Relaxed structures: Cmc21 Bi2SiO5(100) on P21/m HfS3(001)

2 cells of Bi2SiO5(100) on 3 of HfS3(001), with [001] along [100]; the film is strained by −1.5% and −4.0% in the plane and +2.3% along its normal. The learned potential PET-MAD placed the film on the substrate, for up to three pairs of terminations. DFT then relaxed up to 6 Å on each side of the interface, with the rest of the substrate held and the rest of the film rigid, and the same atoms of each slab alone.

The interface (24 Bi, 18 Hf, 60 O, 54 S and 12 Si atoms), relaxed in r2SCAN+rVV10:
168
Lattice="0 5.0957 0 -10.7726 0 0 0 0 64" pbc="T T F"
S -9.88 1.917 7.616
S -6.289 1.917 7.616
S -2.698 1.917 7.616
S -9.873 4.937 7.607
S -6.282 4.937 7.607
S -2.692 4.937 7.607
Hf -8.081 0.877 9.165
Hf -4.49 0.877 9.165
Hf -0.899 0.877 9.165
S -8.081 3.425 10.066
S -4.49 3.425 10.066
S -0.899 3.425 10.066
S -9.876 0.874 11.014
S -6.285 0.874 11.014
S -2.694 0.874 11.014
Hf -9.875 3.424 11.911
Hf -6.284 3.424 11.911
Hf -2.693 3.424 11.911
S -8.079 2.38 13.456
S -4.489 2.38 13.456
S -0.898 2.38 13.456
S -8.079 4.452 13.472
S -4.489 4.452 13.472
S -0.898 4.452 13.472
S -9.875 1.025 16.514
S -6.284 1.025 16.514
S -2.693 1.025 16.514
S -9.875 3.098 16.529
S -6.284 3.098 16.529
S -2.693 3.098 16.529
Hf -8.079 2.054 18.075
Hf -4.489 2.054 18.075
Hf -0.898 2.054 18.075
S -8.079 4.603 18.976
S -4.489 4.603 18.976
S -0.898 4.603 18.976
S -9.875 2.053 19.928
S -6.284 2.053 19.928
S -2.693 2.053 19.928
Hf -9.875 4.602 20.829
Hf -6.284 4.602 20.829
Hf -2.693 4.602 20.829
S -8.079 0.535 22.39
S -4.489 0.535 22.39
S -0.898 0.535 22.39
S -8.079 3.558 22.375
S -4.489 3.558 22.375
S -0.898 3.558 22.375
S -9.875 2.203 25.433
S -6.284 2.203 25.433
S -2.693 2.203 25.433
S -9.875 4.276 25.448
S -6.284 4.276 25.448
S -2.693 4.276 25.448
Hf -8.079 3.232 26.993
Hf -4.489 3.232 26.993
Hf -0.898 3.232 26.993
S -8.066 0.677 27.898
S -4.501 0.694 27.904
S -0.901 0.685 27.878
S -9.874 3.229 28.841
S -2.694 3.238 28.844
S -6.284 3.229 28.86
Hf -9.881 0.675 29.732
Hf -2.687 0.702 29.739
Hf -6.286 0.68 29.775
S -4.459 4.686 31.242
S -8.103 1.748 31.264
S -0.874 1.737 31.263
S -0.921 4.754 31.274
S -4.488 1.667 31.408
S -8.093 4.768 31.363
O -6.976 1.058 34.027
O -5.635 3.604 34.011
O -1.677 1.077 34.133
O -0.221 3.621 34.113
Bi -10.663 1.72 34.925
Bi -5.241 1.735 34.86
Bi -7.368 4.276 34.858
Bi -1.993 4.263 34.925
O -6.838 2.438 36.411
O -5.784 4.981 36.41
O -1.426 2.461 36.478
O -0.433 5.007 36.471
O -9.27 3.173 37.143
O -8.759 0.627 37.165
O -3.36 0.622 37.16
O -3.873 3.171 37.168
Si -8.022 2.091 37.44
Si -4.609 4.634 37.446
Si -2.638 2.083 37.469
Si -9.993 4.632 37.461
O -2.202 2.134 39.024
O -7.573 2.161 38.992
O -10.429 4.674 39.016
O -5.065 4.697 38.995
Bi -10.447 2.028 40.012
Bi -5.06 2.028 40.012
Bi -7.523 4.568 39.998
Bi -2.137 4.568 39.998
O -6.341 0.819 41.303
O -0.955 0.819 41.303
O -6.262 3.366 41.305
O -0.875 3.366 41.305
O -9.035 0.821 41.36
O -3.649 0.821 41.36
O -8.954 3.368 41.358
O -3.568 3.368 41.358
Bi -7.754 2.028 42.65
Bi -2.368 2.028 42.65
Bi -10.219 4.571 42.662
Bi -4.833 4.571 42.662
O -9.922 2.32 43.797
O -4.536 2.32 43.797
O -8.065 4.861 43.801
O -2.679 4.861 43.801
O -6.06 0.718 45.205
O -0.674 0.718 45.205
Si -10.691 2.172 45.202
Si -5.304 2.172 45.202
O -6.532 3.271 45.205
O -1.146 3.271 45.205
Si -7.297 4.725 45.205
Si -1.91 4.725 45.205
O -9.917 2.321 46.604
O -4.531 2.321 46.604
O -8.067 4.861 46.608
O -2.68 4.861 46.608
Bi -10.216 4.568 47.742
Bi -4.83 4.568 47.742
Bi -7.753 2.028 47.756
Bi -2.367 2.028 47.756
O -9.034 0.819 49.047
O -3.648 0.819 49.047
O -8.955 3.366 49.049
O -3.568 3.366 49.049
O -6.342 0.821 49.104
O -0.956 0.821 49.104
O -6.261 3.368 49.101
O -0.875 3.368 49.101
Bi -10.448 2.028 50.394
Bi -5.061 2.028 50.394
Bi -7.526 4.571 50.405
Bi -2.14 4.571 50.405
O -7.58 2.175 51.413
O -2.194 2.175 51.413
O -10.431 4.717 51.41
O -5.045 4.717 51.41
Si -8.026 2.103 52.964
Si -2.64 2.103 52.964
Si -9.985 4.651 52.962
Si -4.599 4.651 52.962
O -8.739 0.634 53.252
O -3.353 0.634 53.252
O -9.271 3.183 53.257
O -3.885 3.183 53.257
O -6.833 2.459 53.98
O -1.447 2.459 53.98
O -5.796 5.007 53.976
O -0.409 5.007 53.976
Bi -10.656 1.772 55.51
Bi -5.27 1.772 55.51
Bi -7.351 4.32 55.517
Bi -1.964 4.32 55.517
O -6.987 1.08 56.392
O -1.601 1.08 56.392
O -5.631 3.625 56.393
O -0.244 3.625 56.393

The strained slab of Cmc21 Bi2SiO5(100) alone (24 Bi, 60 O and 12 Si atoms), relaxed in r2SCAN+rVV10:
96
Lattice="0 5.0957 0 -10.7726 0 0 0 0 35.84" pbc="T T F"
O -7.001 1.052 6.74
O -1.614 1.051 6.74
O -5.637 3.599 6.743
O -0.251 3.6 6.743
Bi -10.659 1.732 7.599
Bi -5.273 1.732 7.599
Bi -7.367 4.28 7.596
Bi -1.981 4.28 7.597
O -6.839 2.425 9.139
O -1.453 2.425 9.14
O -5.805 4.973 9.143
O -0.419 4.974 9.143
O -8.766 0.621 9.885
O -3.38 0.621 9.886
O -9.264 3.169 9.877
O -3.877 3.168 9.878
Si -8.026 2.079 10.167
Si -2.64 2.079 10.168
Si -10.003 4.625 10.167
Si -4.616 4.625 10.168
O -7.567 2.141 11.715
O -2.181 2.141 11.715
O -10.462 4.678 11.716
O -5.075 4.678 11.716
Bi -10.452 2.006 12.729
Bi -5.066 2.006 12.729
Bi -7.529 4.546 12.715
Bi -2.143 4.546 12.715
O -6.347 0.797 14.02
O -0.96 0.797 14.02
O -6.267 3.344 14.022
O -0.881 3.344 14.022
O -9.041 0.798 14.077
O -3.654 0.798 14.077
O -8.96 3.346 14.075
O -3.574 3.346 14.075
Bi -7.76 2.006 15.367
Bi -2.374 2.006 15.367
Bi -10.225 4.549 15.379
Bi -4.839 4.549 15.379
O -9.928 2.298 16.514
O -4.541 2.298 16.514
O -8.071 4.838 16.518
O -2.685 4.838 16.518
O -6.066 0.695 17.922
O -0.679 0.695 17.922
Si -10.697 2.15 17.919
Si -5.31 2.15 17.919
O -6.538 3.249 17.922
O -1.152 3.249 17.922
Si -7.302 4.703 17.922
Si -1.916 4.703 17.922
O -9.923 2.298 19.321
O -4.537 2.298 19.321
O -8.072 4.839 19.325
O -2.686 4.839 19.325
Bi -7.759 2.006 20.473
Bi -2.373 2.006 20.473
Bi -10.222 4.546 20.459
Bi -4.836 4.546 20.459
O -9.04 0.797 21.764
O -6.348 0.798 21.821
O -3.654 0.797 21.764
O -0.961 0.798 21.821
O -8.961 3.344 21.766
O -6.267 3.346 21.818
O -3.574 3.344 21.766
O -0.88 3.346 21.818
Bi -10.453 2.006 23.111
Bi -5.067 2.006 23.111
Bi -7.532 4.549 23.122
Bi -2.146 4.549 23.122
O -7.586 2.153 24.13
O -2.2 2.153 24.13
O -10.437 4.695 24.127
O -5.05 4.695 24.127
Si -8.032 2.081 25.681
Si -2.645 2.081 25.681
Si -9.991 4.628 25.679
Si -4.605 4.628 25.679
O -8.745 0.612 25.969
O -3.358 0.612 25.969
O -9.277 3.161 25.974
O -3.891 3.161 25.974
O -6.839 2.437 26.697
O -1.453 2.437 26.697
O -5.801 4.985 26.693
O -0.415 4.985 26.693
Bi -10.662 1.75 28.227
Bi -5.275 1.75 28.227
Bi -7.356 4.298 28.234
Bi -1.97 4.298 28.234
O -6.993 1.058 29.109
O -1.607 1.058 29.109
O -5.636 3.603 29.11
O -0.25 3.603 29.11
